Relaxed surfaces of NiCoB2 (Amm2)

Miller indices refer to the conventional cell with roughly a = 3.0 Å, b = 2.9 Å, c = 7.2 Å. A slab's termination, or an adsorbate's site, needn't be the most stable one. Unless it was free, the lattice is the bulk crystal's, which may come from another functional.

A (111) slab (20 B, 10 Co and 10 Ni atoms), relaxed in r2SCAN with the first 20 atoms held:
40
Lattice="4.893 0 0 -0.456 6.38 0 0 0 22.7364" pbc="T T F"
B 3.133 1.332 5.857
B 0.459 4.522 5.857
Ni 1.497 2.605 5.981
Ni 3.715 5.795 5.981
B -0.043 1.325 6.314
B 2.176 4.515 6.314
Co 1.688 0.018 6.404
Co 3.907 3.208 6.404
B 0.092 0.065 7.72
B 2.31 3.255 7.72
Ni 3.269 1.313 7.963
Ni 0.595 4.503 7.963
Co 0.79 1.936 8.337
Co 3.008 5.126 8.337
B 1.752 0.027 8.479
B 3.97 3.217 8.479
B 4.131 1.965 9.758
B 1.456 5.155 9.758
Ni 0.174 0.034 9.91
Ni 2.392 3.224 9.91
Co 2.585 0.67 10.351
Co -0.09 3.86 10.351
B 0.891 1.952 10.466
B 3.109 5.142 10.466
B 1.042 0.7 11.765
B 3.261 3.89 11.765
Ni 4.21 1.957 11.879
Ni 1.535 5.147 11.879
Co 1.722 2.604 12.331
Co 3.94 5.794 12.331
B 2.687 0.657 12.513
B 0.012 3.847 12.513
Ni 1.13 0.685 13.928
B 0.185 2.577 13.915
Ni 3.349 3.875 13.928
B 2.404 5.767 13.915
Co 3.565 1.268 14.211
Co 0.891 4.458 14.211
B 1.887 2.58 14.407
B 4.105 5.77 14.407

A (111) slab (20 B, 10 Co and 10 Ni atoms), relaxed in r2SCAN with the first 20 atoms held:
40
Lattice="4.893 0 0 -0.456 6.38 0 0 0 22.7364" pbc="T T F"
B 1.88 2.586 5.824
B 4.099 5.776 5.824
Co 3.555 1.273 6.012
Co 0.881 4.463 6.012
Ni 1.122 0.692 6.307
B 0.178 2.583 6.318
Ni 3.341 3.882 6.307
B 2.397 5.773 6.318
B 2.682 0.667 7.717
B 0.008 3.857 7.717
Co 1.716 2.611 7.903
Co 3.935 5.801 7.903
Ni 4.199 1.967 8.327
Ni 1.525 5.157 8.327
B 1.045 0.708 8.479
B 3.264 3.898 8.479
B 0.885 1.96 9.758
B 3.103 5.15 9.758
Co 2.597 0.679 9.9
Co -0.077 3.869 9.9
Ni 0.179 0.039 10.333
Ni 2.398 3.23 10.333
B 4.131 1.976 10.469
B 1.456 5.166 10.469
B 1.758 0.055 11.763
B 3.976 3.245 11.763
Co 0.787 1.94 11.885
Co 3.005 5.13 11.885
Ni 3.271 1.331 12.269
Ni 0.597 4.521 12.269
B 0.09 0.077 12.513
B 2.309 3.267 12.513
Co 1.686 0.032 13.832
Co 3.904 3.222 13.832
B -0.046 1.337 13.92
B 2.172 4.527 13.92
Ni 1.493 2.617 14.249
Ni 3.712 5.807 14.249
B 3.131 1.345 14.377
B 0.456 4.535 14.377

A (111) slab with H added as an adsorbate (40 B, 20 Co, 1 H and 20 Ni atoms, net moment 0.1 μB), relaxed in r2SCAN with the first 40 atoms held:
81
Lattice="4.437 6.38 0 -5.349 6.38 0 0 0 22.7364" pbc="T T F"
B 0.459 4.522 5.857
B -2.216 7.712 5.857
B 2.677 7.712 5.857
B 0.003 10.902 5.857
Ni 1.497 2.605 5.981
Ni -1.178 5.795 5.981
Ni 3.715 5.795 5.981
Ni 1.041 8.985 5.981
B -0.043 1.325 6.314
B -2.717 4.515 6.314
B 2.176 4.515 6.314
B -0.499 7.705 6.314
Co -0.986 3.208 6.404
Co -3.661 6.398 6.404
Co 1.232 6.398 6.404
Co -1.442 9.588 6.404
B -2.583 3.255 7.72
B -5.257 6.445 7.72
B -0.364 6.445 7.72
B -3.039 9.635 7.72
Ni 0.595 4.503 7.963
Ni -2.08 7.693 7.963
Ni 2.813 7.693 7.963
Ni 0.139 10.884 7.963
Co 0.79 1.936 8.337
Co -1.884 5.126 8.337
Co 3.008 5.126 8.337
Co 0.334 8.316 8.337
B -0.923 3.217 8.479
B -3.597 6.407 8.479
B 1.296 6.407 8.479
B -1.379 9.597 8.479
B -0.762 1.965 9.758
B -3.437 5.155 9.758
B 1.456 5.155 9.758
B -1.218 8.345 9.758
Ni -2.501 3.224 9.91
Ni -5.175 6.414 9.91
Ni -0.282 6.414 9.91
Ni -2.957 9.604 9.91
Co -2.765 7.049 10.348
Co -0.545 10.24 10.348
Co -0.088 3.861 10.356
Co 2.125 7.052 10.353
B 0.889 1.951 10.46
B -1.785 5.142 10.468
B 3.112 5.147 10.473
B 0.436 8.331 10.465
B -1.635 3.886 11.766
B -4.313 7.07 11.763
B 0.588 7.077 11.769
B -2.09 10.265 11.759
Ni -0.691 1.946 11.88
Ni -3.355 5.143 11.882
Ni 1.545 5.151 11.882
Ni -1.142 8.337 11.868
Co 1.696 2.615 12.281
Co -0.947 5.793 12.33
Co 1.269 8.973 12.322
Co 3.962 5.767 12.368
B 0.01 3.851 12.51
B -2.659 7.044 12.497
B 2.235 7.029 12.527
B -0.436 10.227 12.501
B 0.179 2.587 13.897
Ni -1.56 3.887 13.922
B -2.49 5.777 13.895
B 2.421 5.777 13.916
Ni -4.22 7.1 13.877
Ni 0.668 7.074 13.933
B -0.27 8.962 13.905
Ni -2.028 10.218 13.869
Co 0.888 4.463 14.218
Co -1.792 7.652 14.191
Co 3.092 7.678 14.224
Co 0.405 10.867 14.227
B -0.8 5.787 14.411
B -3.467 8.958 14.39
B 1.418 8.976 14.419
B -1.251 12.168 14.504
H -0.664 11.571 15.475

A (111) slab with H added as an adsorbate (40 B, 20 Co, 1 H and 20 Ni atoms, net moment 0.3 μB), relaxed in r2SCAN with the first 40 atoms held:
81
Lattice="4.437 6.38 0 -5.349 6.38 0 0 0 22.7364" pbc="T T F"
B -0.794 5.776 5.824
B -3.469 8.966 5.824
B 1.424 8.966 5.824
B -1.25 12.156 5.824
Co 0.881 4.463 6.012
Co -1.794 7.653 6.012
Co 3.099 7.653 6.012
Co 0.425 10.843 6.012
B 0.178 2.583 6.318
Ni -1.552 3.882 6.307
B -2.496 5.773 6.318
B 2.397 5.773 6.318
Ni -4.227 7.072 6.307
Ni 0.666 7.072 6.307
B -0.278 8.963 6.318
Ni -2.008 10.262 6.307
B 0.008 3.857 7.717
B -2.666 7.047 7.717
B 2.226 7.047 7.717
B -0.448 10.237 7.717
Co 1.716 2.611 7.903
Co -0.958 5.801 7.903
Co 3.935 5.801 7.903
Co 1.26 8.991 7.903
Ni -0.693 1.967 8.327
Ni -3.368 5.157 8.327
Ni 1.525 5.157 8.327
Ni -1.149 8.347 8.327
B -1.629 3.898 8.479
B -4.304 7.088 8.479
B 0.589 7.088 8.479
B -2.085 10.278 8.479
B 0.885 1.96 9.758
B -1.79 5.15 9.758
B 3.103 5.15 9.758
B 0.429 8.34 9.758
Co -0.077 3.869 9.9
Co -2.752 7.059 9.9
Co 2.141 7.059 9.9
Co -0.533 10.249 9.9
Ni -2.495 3.228 10.332
Ni -5.168 6.419 10.333
Ni -0.276 6.418 10.329
Ni -2.951 9.609 10.332
B -0.761 1.974 10.468
B -3.438 5.167 10.473
B 1.457 5.165 10.467
B -1.22 8.354 10.476
B -0.918 3.243 11.76
B -3.587 6.436 11.766
B 1.304 6.431 11.759
B -1.371 9.623 11.764
Co 0.79 1.935 11.884
Co -1.887 5.128 11.877
Co 3.012 5.126 11.885
Co 0.328 8.316 11.885
Ni 0.598 4.518 12.263
Ni -2.085 7.709 12.302
Ni 2.814 7.711 12.264
Ni 0.144 10.903 12.277
B -2.588 3.262 12.506
B -5.245 6.455 12.53
B -0.364 6.458 12.502
B -3.039 9.651 12.504
Co -1 3.221 13.828
Co 1.231 6.412 13.828
Co -1.449 9.63 13.831
B -0.079 1.351 13.884
B -2.731 4.51 13.891
B 2.175 4.544 13.919
Co -3.668 6.427 13.897
B -0.501 7.708 13.911
Ni 1.46 2.658 14.218
Ni -1.159 5.77 14.216
Ni 3.699 5.818 14.25
Ni 1.028 8.994 14.245
B 0.456 4.53 14.378
B 2.662 7.73 14.379
B -2.169 7.752 14.422
B -0.006 10.92 14.389
H -2.974 7.235 15.295

A (111) slab with Cl added as an adsorbate (40 B, 1 Cl, 20 Co and 20 Ni atoms, net moment 0.1 μB), relaxed in r2SCAN with the first 40 atoms held:
81
Lattice="4.437 6.38 0 -5.349 6.38 0 0 0 22.7364" pbc="T T F"
B 0.459 4.522 5.857
B -2.216 7.712 5.857
B 2.677 7.712 5.857
B 0.003 10.902 5.857
Ni 1.497 2.605 5.981
Ni -1.178 5.795 5.981
Ni 3.715 5.795 5.981
Ni 1.041 8.985 5.981
B -0.043 1.325 6.314
B -2.717 4.515 6.314
B 2.176 4.515 6.314
B -0.499 7.705 6.314
Co -0.986 3.208 6.404
Co -3.661 6.398 6.404
Co 1.232 6.398 6.404
Co -1.442 9.588 6.404
B -2.583 3.255 7.72
B -5.257 6.445 7.72
B -0.364 6.445 7.72
B -3.039 9.635 7.72
Ni 0.595 4.503 7.963
Ni -2.08 7.693 7.963
Ni 2.813 7.693 7.963
Ni 0.139 10.884 7.963
Co 0.79 1.936 8.337
Co -1.884 5.126 8.337
Co 3.008 5.126 8.337
Co 0.334 8.316 8.337
B -0.923 3.217 8.479
B -3.597 6.407 8.479
B 1.296 6.407 8.479
B -1.379 9.597 8.479
B -0.762 1.965 9.758
B -3.437 5.155 9.758
B 1.456 5.155 9.758
B -1.218 8.345 9.758
Ni -2.501 3.224 9.91
Ni -5.175 6.414 9.91
Ni -0.282 6.414 9.91
Ni -2.957 9.604 9.91
Co -2.764 7.043 10.346
Co 2.124 7.052 10.349
Co -0.087 3.861 10.353
Co -0.542 10.241 10.351
B 0.89 1.951 10.457
B -1.786 5.141 10.469
B 3.113 5.149 10.479
B 0.435 8.332 10.464
B -1.633 3.885 11.764
B -4.313 7.069 11.76
B 0.586 7.075 11.766
B -2.092 10.262 11.764
Ni -0.69 1.943 11.873
Ni -3.358 5.146 11.896
Ni 1.541 5.151 11.884
Ni -1.141 8.335 11.866
Co 1.695 2.611 12.274
Co -0.95 5.79 12.321
Co 1.267 8.974 12.321
Co 3.954 5.763 12.367
B 0.013 3.847 12.507
B 2.236 7.03 12.521
B -2.66 7.051 12.497
B -0.438 10.226 12.51
B 0.179 2.579 13.895
Ni -1.548 3.883 13.915
B -2.491 5.778 13.883
B 2.404 5.778 13.902
Ni -4.239 7.091 13.862
Ni 0.657 7.068 13.923
B -0.28 8.949 13.9
Ni -2.022 10.234 13.87
Co 0.891 4.455 14.219
Co -1.81 7.659 14.19
Co 3.076 7.681 14.206
Co 0.434 10.833 14.245
B -0.808 5.783 14.403
B -3.466 8.952 14.393
B 1.42 8.966 14.413
B 4.052 5.836 14.612
Cl -0.723 11.646 16.278
